Relaxed surfaces of Mg2In7 (C2/m)

Miller indices refer to the conventional cell with roughly a = 10.3 Å, b = 4.6 Å, c = 9.8 Å, beta = 108.4°. A slab's termination, or an adsorbate's site, needn't be the most stable one. Unless it was free, the lattice is the bulk crystal's, which may come from another functional.

A (11-3) slab (28 In and 8 Mg atoms), relaxed in r2SCAN:
36
Lattice="5.6861 0 0 -2.6453 14.5795 0 0 0 22.3719" pbc="T T F"
In 3.962 3.075 7.191
In 1.133 7.881 7.216
In -1.674 9.446 7.161
In 1.19 11.172 7.179
In -1.627 12.814 7.199
In 1.158 1.434 7.27
In 1.111 4.674 7.274
Mg 3.929 6.248 7.421
Mg 1.308 14.489 7.395
Mg 2.147 9.513 9.841
In -0.689 11.133 9.837
In 4.962 1.526 9.907
Mg 2.138 3.107 9.906
In 2.051 6.318 9.944
In -0.713 7.921 9.9
In 2.136 12.748 9.867
In -0.58 14.421 9.922
In -0.717 4.7 9.952
In 2.979 1.449 12.45
In 0.349 9.552 12.428
In 3.117 11.169 12.419
In 0.264 3.122 12.505
In 3.088 4.737 12.535
Mg 0.252 6.357 12.531
In 3.112 7.948 12.472
Mg 0.261 12.763 12.466
In -2.563 14.344 12.465
Mg 1.091 1.38 14.977
Mg -1.529 9.622 14.951
In 1.288 11.195 15.098
In 1.241 14.436 15.102
In 4.027 3.056 15.173
In 1.209 4.697 15.193
In 4.073 6.423 15.211
In 1.266 7.989 15.156
In -1.563 12.795 15.181

A (310) slab (28 In and 8 Mg atoms), relaxed in r2SCAN:
36
Lattice="8.5527 0 0 -1.9597 9.7188 0 0 0 22.4264" pbc="T T F"
In 0.119 0.001 7.203
In -0.556 3.225 7.245
In 4.876 4.317 7.222
In 1.235 8.625 7.248
In 5.562 1.06 7.259
In 1.898 5.406 7.305
In -1.224 6.468 7.258
Mg 2.479 2.155 7.386
Mg 4.291 7.59 7.445
In 1.936 0.332 9.906
Mg 7.422 1.427 9.891
In 4.346 2.456 9.906
In 1.26 3.615 9.92
In 6.774 4.655 9.929
Mg 0.644 6.831 9.905
In 6.159 7.904 9.936
In 3.018 9.006 9.948
In 3.74 5.786 9.975
Mg 3.764 0.723 12.521
In 0.668 1.767 12.451
In 6.187 2.899 12.497
In 3.148 3.939 12.507
In 0.061 5.097 12.52
Mg 5.538 6.127 12.535
In 2.472 7.222 12.52
In -0.569 8.267 12.478
In 4.842 9.369 12.491
Mg 1.929 5.399 15.041
Mg -1.843 9.682 14.981
In 2.51 2.147 15.121
In 5.632 1.086 15.169
In -0.468 3.237 15.205
In 4.964 4.329 15.182
In -1.155 6.494 15.167
In 4.289 7.553 15.224
In 1.213 8.648 15.178

A (11-2) slab (28 In and 8 Mg atoms), relaxed in r2SCAN:
36
Lattice="5.6861 0 0 -0.8507 11.7133 0 0 0 27.2174" pbc="T T F"
In 3.256 7.784 7.402
In 0.388 9.246 7.636
Mg 3.195 10.829 8.198
In 1.185 0.557 8.44
In 3.914 2.226 8.6
In 1.06 3.764 8.903
Mg 3.898 5.341 9.228
In 1.004 6.865 9.626
In 3.956 8.568 10.317
In 1.219 10.08 10.634
In 4.942 0.132 10.989
Mg 2.126 1.679 11.255
In 4.989 3.286 11.563
In 2.12 4.861 11.894
In 4.929 6.398 12.298
Mg 2.042 7.943 12.733
In 4.936 9.613 13.127
In 2.105 11.225 13.434
In 0.294 1.191 13.783
In 3.149 2.803 14.091
Mg 0.358 4.473 14.485
In 3.156 6.018 14.92
In 0.279 7.555 15.324
In 3.096 9.13 15.654
Mg 0.273 10.737 15.962
In 3.994 0.571 16.229
In 1.18 2.336 16.583
In 4.13 3.848 16.9
In 1.395 5.551 17.591
Mg 4.188 7.075 17.989
In 1.339 8.652 18.314
In 4.171 10.19 18.617
In 2.065 0.145 18.777
Mg 4.89 1.587 19.019
In 2.012 3.17 19.581
In 4.83 4.632 19.815

A (203) slab (35 In and 10 Mg atoms), relaxed in r2SCAN:
45
Lattice="4.5176 0 0 -2.2588 21.0697 0 0 0 23.7511" pbc="T T F"
In 2.276 2.131 7.08
In 0.027 4.513 7.05
In 0.033 9.144 7.119
In 2.264 11.518 7.11
In 0.012 13.904 7.171
In 0.003 18.536 7.233
In 2.261 20.81 7.239
Mg 2.283 6.83 7.337
Mg 2.277 16.237 7.462
In 0.016 2.221 9.461
In 2.28 4.527 9.492
In 2.283 9.245 9.458
Mg 0.008 11.561 9.481
In 2.273 13.831 9.506
In 0.016 6.869 9.566
In 2.271 18.616 9.64
Mg 0.008 20.947 9.582
In 0.011 16.243 9.669
In 2.258 2.357 11.802
Mg 0 4.681 11.831
In 2.251 11.641 11.849
In 0 0 11.876
In 2.263 7.08 11.877
In 0.007 9.429 11.903
In -0.004 13.99 11.874
Mg 2.259 16.388 11.92
In 0.001 18.713 11.949
In -0.012 2.454 14.111
In 2.248 4.826 14.082
Mg 2.251 0.122 14.17
In -0.014 7.239 14.245
In 2.243 14.201 14.185
Mg 2.251 9.509 14.27
In -0.024 11.825 14.293
In -0.021 16.543 14.259
In 2.243 18.848 14.29
Mg -0.018 4.833 16.289
Mg -0.025 14.24 16.414
In -0.002 0.26 16.512
In 2.255 2.533 16.518
In 2.247 7.165 16.58
In -0.005 9.552 16.641
In 2.226 11.926 16.632
In 2.232 16.557 16.701
In -0.017 18.939 16.672
